Relaxed structures from a DFT study of Y on Hf's site next to interstitial H in HfSiO4 (I41/amd)

They can include metastable forms, forms that only their symmetry keeps from distorting, and reference structures, such as a clean host or a free molecule. Many lattices were held, and may come from another functional. Learned potentials proposed many of the starting structures, and made any amorphous part.

A supercell with the defect (1 H, 15 Hf, 64 O, 16 Si and 1 Y atoms), relaxed in r2SCAN:
97
Lattice="-6.5812 -6.5812 -5.9708 -6.5812 6.5812 5.9708 -6.5812 6.5812 -5.9708" pbc="T T T"
O -13.168 0.435 -10.762
Si -13.164 1.657 -9.697
O -14.376 1.663 -8.62
O -11.951 1.661 -8.622
Hf -9.873 1.643 -8.215
O -9.9 -2.865 -7.818
O -9.889 -0.429 -7.814
O -9.855 3.715 -7.794
O -16.47 3.678 -7.7
O -13.141 3.733 -7.116
Si -9.886 -1.649 -6.737
Hf -13.167 1.665 -6.726
Si -16.457 4.935 -6.687
Si -9.868 4.928 -6.716
O -8.662 1.648 -6.304
O -11.094 1.653 -6.309
O -8.603 -1.669 -5.754
O -11.135 -1.642 -5.701
O -11.093 4.939 -5.655
O -15.238 4.93 -5.609
O -8.655 4.896 -5.639
O -17.686 4.952 -5.621
Hf -6.571 -1.643 -5.232
Si -9.882 1.672 -5.227
Hf -6.59 4.937 -5.19
Hf -13.165 4.955 -5.216
O -6.572 -3.721 -4.818
O -13.199 0.435 -4.822
O -6.577 0.431 -4.814
O -13.15 2.872 -4.8
O -6.585 2.857 -4.813
O -13.173 7.046 -4.815
O -9.891 2.891 -4.157
O -9.86 6.942 -4.174
O -16.456 7.016 -4.155
O -9.892 0.5 -4.125
Y -9.763 -1.69 -3.738
Si -6.581 1.643 -3.736
Si -13.191 1.654 -3.742
Hf -16.457 4.937 -3.73
Hf -9.883 4.925 -3.734
Si -13.157 8.248 -3.725
O -7.652 -1.646 -3.344
O -5.283 -1.637 -3.284
O -14.381 4.942 -3.305
O -7.804 4.925 -3.32
O -5.378 4.936 -3.313
O -11.958 4.953 -3.333
H -11.82 -0.353 -3.103
O -11.964 1.505 -2.673
O -7.789 1.648 -2.651
O -5.37 1.643 -2.658
O -14.384 1.673 -2.652
O -14.378 8.24 -2.658
O -11.954 8.207 -2.638
Si -6.503 -1.638 -2.225
Hf -9.851 1.64 -2.241
Hf -3.297 1.645 -2.243
Si -13.159 4.937 -2.242
Si -6.594 4.937 -2.248
Hf -9.877 8.222 -2.236
O -3.247 -0.435 -1.819
O -9.898 3.714 -1.828
O -9.876 6.145 -1.829
O -9.848 -0.387 -1.726
O -6.562 -0.422 -1.151
O -13.11 3.704 -1.191
O -6.609 3.724 -1.169
O -13.143 6.147 -1.165
O -6.611 6.158 -1.181
O -13.142 10.294 -1.179
Si -9.886 4.932 -0.758
Hf -6.576 1.646 -0.748
Hf -13.175 1.661 -0.726
Hf -13.163 8.207 -0.745
O -4.508 1.612 -0.346
O -11.092 1.655 -0.336
O -8.643 1.689 -0.316
O -2.082 1.651 -0.332
O -11.094 8.193 -0.32
O -8.652 8.213 -0.324
O -11.084 4.938 0.333
O -8.661 4.93 0.307
Si -3.3 1.585 0.741
Si -9.875 1.65 0.74
Hf -6.607 4.954 0.672
Si -9.872 8.221 0.745
O -6.515 2.915 1.203
O -9.878 2.861 1.822
O -9.854 7.01 1.829
O -9.882 9.439 1.816
O -3.332 2.745 1.85
Hf -9.869 4.931 2.229
O -7.805 4.89 2.631
O -5.425 5.259 2.773
Si -6.722 4.956 3.804
O -6.705 6.161 4.861

A supercell with the defect (1 H, 15 Hf, 64 O, 16 Si and 1 Y atoms), relaxed in HSE06:
97
Lattice="-6.5812 -6.5812 -5.9708 -6.5812 6.5812 5.9708 -6.5812 6.5812 -5.9708" pbc="T T T"
O -13.167 0.439 -10.763
Si -13.165 1.657 -9.697
O -14.373 1.662 -8.617
O -11.954 1.661 -8.62
Hf -9.873 1.643 -8.214
O -9.898 -2.862 -7.82
O -9.889 -0.432 -7.816
O -9.855 3.718 -7.796
O -16.467 3.681 -7.703
O -13.142 3.736 -7.116
Si -9.887 -1.649 -6.736
Hf -13.167 1.666 -6.726
Si -16.457 4.935 -6.687
Si -9.869 4.928 -6.716
O -8.664 1.647 -6.306
O -11.091 1.653 -6.31
O -8.607 -1.666 -5.75
O -11.132 -1.645 -5.698
O -11.091 4.937 -5.652
O -17.683 4.949 -5.618
O -15.241 4.929 -5.606
O -8.658 4.9 -5.638
Hf -6.573 -1.642 -5.232
Si -9.88 1.672 -5.227
Hf -6.59 4.937 -5.189
Hf -13.166 4.953 -5.216
O -6.574 -3.723 -4.819
O -13.196 0.436 -4.825
O -6.577 0.433 -4.816
O -13.153 2.867 -4.803
O -6.585 2.855 -4.814
O -13.17 7.049 -4.818
O -9.887 2.889 -4.156
O -9.864 6.945 -4.172
O -16.456 7.019 -4.152
O -9.889 0.502 -4.123
Y -9.76 -1.689 -3.738
Si -6.581 1.643 -3.736
Si -13.191 1.652 -3.743
Hf -16.456 4.937 -3.73
Hf -9.884 4.925 -3.735
Si -13.157 8.249 -3.726
O -7.651 -1.644 -3.346
O -5.286 -1.638 -3.286
O -14.378 4.944 -3.308
O -11.961 4.949 -3.335
O -7.801 4.927 -3.323
O -5.38 4.936 -3.315
H -11.824 -0.356 -3.1
O -11.966 1.505 -2.672
O -5.372 1.642 -2.656
O -14.382 1.669 -2.651
O -14.375 8.238 -2.656
O -7.786 1.646 -2.649
O -11.957 8.213 -2.637
Si -6.504 -1.638 -2.226
Hf -9.85 1.638 -2.242
Hf -3.296 1.645 -2.243
Si -13.16 4.937 -2.242
Si -6.593 4.937 -2.248
Hf -9.877 8.224 -2.235
O -3.253 -0.437 -1.82
O -9.896 3.716 -1.831
O -9.877 6.143 -1.83
O -9.849 -0.39 -1.728
O -13.116 3.707 -1.188
O -6.607 3.727 -1.168
O -13.142 6.146 -1.164
O -6.61 6.154 -1.178
O -13.148 10.298 -1.175
O -6.562 -0.425 -1.149
Si -9.887 4.931 -0.759
Hf -6.575 1.644 -0.748
Hf -13.175 1.661 -0.725
Hf -13.163 8.207 -0.745
O -4.505 1.616 -0.347
O -2.084 1.648 -0.333
O -11.089 1.656 -0.338
O -8.645 1.686 -0.319
O -11.092 8.197 -0.322
O -8.654 8.213 -0.325
O -11.082 4.936 0.334
O -8.664 4.929 0.308
Si -3.299 1.586 0.742
Si -9.875 1.65 0.74
Hf -6.608 4.953 0.667
Si -9.872 8.221 0.745
O -6.52 2.913 1.2
O -9.877 2.858 1.824
O -9.856 7.013 1.83
O -9.882 9.436 1.819
O -3.326 2.744 1.853
Hf -9.872 4.931 2.229
O -7.804 4.894 2.631
O -5.426 5.26 2.777
Si -6.724 4.957 3.806
O -6.702 6.159 4.865

A supercell with the defect (1 H, 15 Hf, 64 O, 16 Si and 1 Y atoms), relaxed in PBEsol:
97
Lattice="-6.5812 -6.5812 -5.9708 -6.5812 6.5812 5.9708 -6.5812 6.5812 -5.9708" pbc="T T T"
O -13.169 0.432 -10.77
Si -13.165 1.657 -9.697
O -14.38 1.665 -8.611
O -11.949 1.66 -8.613
Hf -9.873 1.642 -8.215
O -9.903 -2.867 -7.824
O -9.887 -0.428 -7.82
O -9.859 3.713 -7.805
O -16.478 3.676 -7.712
O -13.142 3.732 -7.107
Si -9.886 -1.65 -6.733
Hf -13.167 1.664 -6.728
Si -16.456 4.934 -6.688
Si -9.869 4.928 -6.717
O -11.096 1.646 -6.317
O -8.659 1.653 -6.316
O -8.601 -1.674 -5.742
O -11.136 -1.639 -5.686
O -15.236 4.923 -5.6
O -11.096 4.943 -5.646
O -8.654 4.89 -5.629
O -17.688 4.956 -5.613
Hf -6.573 -1.644 -5.23
Si -9.879 1.669 -5.228
Hf -6.59 4.935 -5.192
Hf -13.166 4.955 -5.217
O -6.57 -3.719 -4.828
O -13.217 0.435 -4.84
O -6.58 0.427 -4.823
O -13.142 2.875 -4.807
O -6.583 2.858 -4.825
O -13.176 7.042 -4.826
O -9.855 6.944 -4.162
O -9.875 0.492 -4.119
O -9.896 2.889 -4.146
O -16.455 7.013 -4.146
Y -9.772 -1.687 -3.734
Si -6.58 1.643 -3.738
Si -13.195 1.65 -3.746
Hf -16.457 4.936 -3.729
Hf -9.884 4.925 -3.734
Si -13.157 8.247 -3.727
O -7.664 -1.648 -3.353
O -5.287 -1.635 -3.298
O -14.384 4.94 -3.314
O -7.806 4.921 -3.329
O -5.375 4.936 -3.323
O -11.956 4.957 -3.343
H -11.83 -0.288 -3.078
O -11.96 1.456 -2.675
O -5.366 1.64 -2.65
O -14.384 1.68 -2.64
O -7.789 1.654 -2.641
O -14.381 8.241 -2.65
O -11.953 8.2 -2.629
Si -6.509 -1.637 -2.227
Hf -9.846 1.638 -2.244
Hf -3.296 1.645 -2.242
Si -13.16 4.936 -2.242
Si -6.593 4.936 -2.247
Hf -9.878 8.222 -2.236
O -3.243 -0.433 -1.83
O -9.904 3.709 -1.838
O -9.873 6.146 -1.838
O -9.838 -0.385 -1.736
O -13.103 3.697 -1.186
O -6.603 3.722 -1.158
O -13.146 6.147 -1.154
O -6.611 6.161 -1.173
O -13.13 10.292 -1.172
O -6.568 -0.419 -1.144
Si -9.887 4.93 -0.758
Hf -6.575 1.648 -0.747
Hf -13.176 1.656 -0.724
Hf -13.163 8.206 -0.746
O -4.509 1.61 -0.355
O -11.095 1.65 -0.351
O -8.641 1.692 -0.326
O -2.079 1.655 -0.339
O -11.097 8.19 -0.329
O -8.65 8.219 -0.335
O -11.086 4.94 0.343
O -8.658 4.923 0.315
Si -9.877 1.649 0.738
Si -3.3 1.589 0.743
Hf -6.604 4.956 0.677
Si -9.872 8.221 0.744
O -6.509 2.916 1.193
O -9.883 2.861 1.83
O -9.848 7.008 1.838
O -9.885 9.441 1.826
O -3.34 2.754 1.859
Hf -9.869 4.93 2.228
O -7.802 4.878 2.618
O -5.421 5.298 2.769
Si -6.716 4.958 3.801
O -6.717 6.161 4.875

A supercell with the defect (1 H, 15 Hf, 64 O, 16 Si and 1 Y atoms), relaxed in RPBE:
97
Lattice="-6.5812 -6.5812 -5.9708 -6.5812 6.5812 5.9708 -6.5812 6.5812 -5.9708" pbc="T T T"
O -13.173 0.429 -10.76
Si -13.165 1.658 -9.698
O -14.384 1.675 -8.623
O -11.946 1.655 -8.623
Hf -9.873 1.642 -8.215
O -9.912 -2.871 -7.813
O -9.884 -0.424 -7.809
O -9.863 3.71 -7.796
O -16.487 3.675 -7.707
O -13.138 3.729 -7.117
Si -9.887 -1.65 -6.731
Hf -13.167 1.665 -6.727
Si -16.456 4.935 -6.69
Si -9.868 4.927 -6.717
O -11.1 1.64 -6.307
O -8.655 1.657 -6.306
O -8.6 -1.682 -5.749
O -11.137 -1.634 -5.689
O -11.1 4.949 -5.657
O -15.233 4.914 -5.61
O -8.65 4.879 -5.638
O -17.692 4.965 -5.626
Hf -6.574 -1.643 -5.229
Si -9.879 1.666 -5.228
Hf -6.589 4.936 -5.192
Hf -13.167 4.956 -5.217
O -6.562 -3.715 -4.818
O -13.219 0.432 -4.827
O -6.588 0.424 -4.812
O -13.136 2.879 -4.797
O -6.577 2.862 -4.816
O -13.183 7.04 -4.817
O -9.903 2.889 -4.155
O -9.844 6.942 -4.173
O -16.448 7.009 -4.156
O -9.868 0.484 -4.13
Y -9.77 -1.69 -3.735
Si -6.58 1.644 -3.738
Si -13.193 1.653 -3.745
Hf -16.457 4.936 -3.729
Hf -9.884 4.924 -3.734
Si -13.156 8.248 -3.726
O -7.669 -1.657 -3.342
O -5.285 -1.626 -3.286
O -14.388 4.935 -3.303
O -7.81 4.916 -3.318
O -5.371 4.941 -3.314
O -11.953 4.966 -3.334
H -11.833 -0.311 -3.08
O -11.957 1.47 -2.68
O -5.362 1.634 -2.66
O -14.387 1.687 -2.65
O -7.792 1.661 -2.651
O -14.385 8.248 -2.661
O -11.95 8.19 -2.638
Si -6.511 -1.637 -2.226
Hf -9.847 1.638 -2.245
Hf -3.296 1.645 -2.242
Si -13.159 4.936 -2.242
Si -6.592 4.937 -2.247
Hf -9.879 8.223 -2.237
O -3.234 -0.429 -1.819
O -9.912 3.707 -1.829
O -9.867 6.15 -1.829
O -9.823 -0.383 -1.729
O -6.578 -0.415 -1.154
O -13.095 3.695 -1.195
O -6.596 3.719 -1.168
O -13.153 6.151 -1.163
O -6.614 6.166 -1.183
O -13.119 10.287 -1.184
Si -9.888 4.93 -0.759
Hf -6.575 1.648 -0.747
Hf -13.175 1.659 -0.725
Hf -13.163 8.206 -0.746
O -11.097 1.642 -0.34
O -4.512 1.601 -0.347
O -8.636 1.702 -0.315
O -2.076 1.668 -0.328
O -11.1 8.184 -0.318
O -8.647 8.225 -0.326
O -11.09 4.947 0.334
O -8.655 4.917 0.304
Si -9.876 1.649 0.738
Si -3.3 1.591 0.743
Hf -6.604 4.955 0.675
Si -9.872 8.221 0.744
O -6.496 2.921 1.205
O -3.355 2.76 1.849
O -9.891 2.865 1.82
O -9.841 7.005 1.828
O -9.891 9.445 1.816
Hf -9.869 4.931 2.227
O -7.803 4.873 2.624
O -5.413 5.288 2.782
Si -6.718 4.955 3.802
O -6.728 6.164 4.864
